Relaxed crystal structures

NaSr3RuO6 (R-3c), relaxed in r2SCAN:
{"group": "R-3c", "cell": {"a": 9.632, "c": 11.511}, "sites": [["Na", "6a", 0, 0, 0.25], ["Sr", "18e", 0.3581, 0, 0.25], ["Ru", "6b", 0, 0, 0], ["O", "36f", 0.0229, 0.1774, 0.4005]]}

Na3HfRuO6 (R-3c), relaxed in r2SCAN:
{"group": "R-3c", "cell": {"a": 9.439, "c": 10.831}, "sites": [["Hf", "6a", 0, 0, 0.25], ["Na", "18e", 0.3611, 0, 0.25], ["Ru", "6b", 0, 0, 0], ["O", "36f", 0.0151, 0.1669, 0.3839]]}

KSr3RuO6 (R-3c), relaxed in r2SCAN:
{"group": "R-3c", "cell": {"a": 9.575, "c": 12.334}, "sites": [["K", "6a", 0, 0, 0.25], ["Sr", "18e", 0.3625, 0, 0.25], ["Ru", "6b", 0, 0, 0], ["O", "36f", 0.0261, 0.1831, 0.4092]]}

LiSr3RuO6 (R-3c), relaxed in r2SCAN:
{"group": "R-3c", "cell": {"a": 9.644, "c": 11.087}, "sites": [["Li", "6a", 0, 0, 0.25], ["Sr", "18e", 0.3587, 0, 0.25], ["Ru", "6b", 0, 0, 0], ["O", "36f", 0.0217, 0.174, 0.3951]]}

Sr3InRuO6 (R-3c), relaxed in r2SCAN:
{"group": "R-3c", "cell": {"a": 9.651, "c": 11.495}, "sites": [["In", "6a", 0, 0, 0.25], ["Sr", "18e", 0.3674, 0, 0.25], ["Ru", "6b", 0, 0, 0], ["O", "36f", 0.0196, 0.174, 0.3852]]}

Sr3YRuO6 (R-3c), relaxed in r2SCAN:
{"group": "R-3c", "cell": {"a": 9.82, "c": 11.3}, "sites": [["Y", "6a", 0, 0, 0.25], ["Sr", "18e", 0.3674, 0, 0.25], ["Ru", "6b", 0, 0, 0], ["O", "36f", 0.0226, 0.1792, 0.3882]]}

LiBa3RuO6 (R-3c), relaxed in r2SCAN:
{"group": "R-3c", "cell": {"a": 10.165, "c": 11.44}, "sites": [["Li", "6a", 0, 0, 0.25], ["Ba", "18e", 0.3568, 0, 0.25], ["Ru", "6b", 0, 0, 0], ["O", "36f", 0.0171, 0.1637, 0.3965]]}
